Relaxed crystal structures

Sc3GaO6 (Ia-3), relaxed in PBEsol:
{"group": "Ia-3", "cell": {"a": 9.671}, "sites": [["Ga", "8b", 0.25, 0.25, 0.25], ["Sc", "24d", 0.9617, 0, 0.25], ["O", "48e", 0.3879, 0.1591, 0.3797]]}

LaYO2(O2) (P21/m), relaxed in r2SCAN:
{"group": "P2_1/m", "cell": {"a": 5.689, "b": 5.511, "c": 5.987, "beta": 91.59}, "sites": [["La", "2e", 0.0112, 0.25, 0.2218], ["Y", "2e", 0.4797, 0.75, 0.1743], ["O", "4f", 0.2553, 0.0008, -0.0223], ["O", "4f", 0.7553, 0.113, 0.5379]]}

LaYO2(O2) (C2/m), relaxed in r2SCAN:
{"group": "C2/m", "cell": {"a": 5.625, "b": 11.462, "c": 5.625, "beta": 100.07}, "sites": [["La", "4g", 0, 0.146, 0], ["Y", "4h", 0, 0.3477, 0.5], ["O", "4i", 0.1954, 0, 0.3676], ["O", "4i", 0.3684, 0, 0.1928], ["O", "8j", 0.2489, 0.2718, 0.256]]}
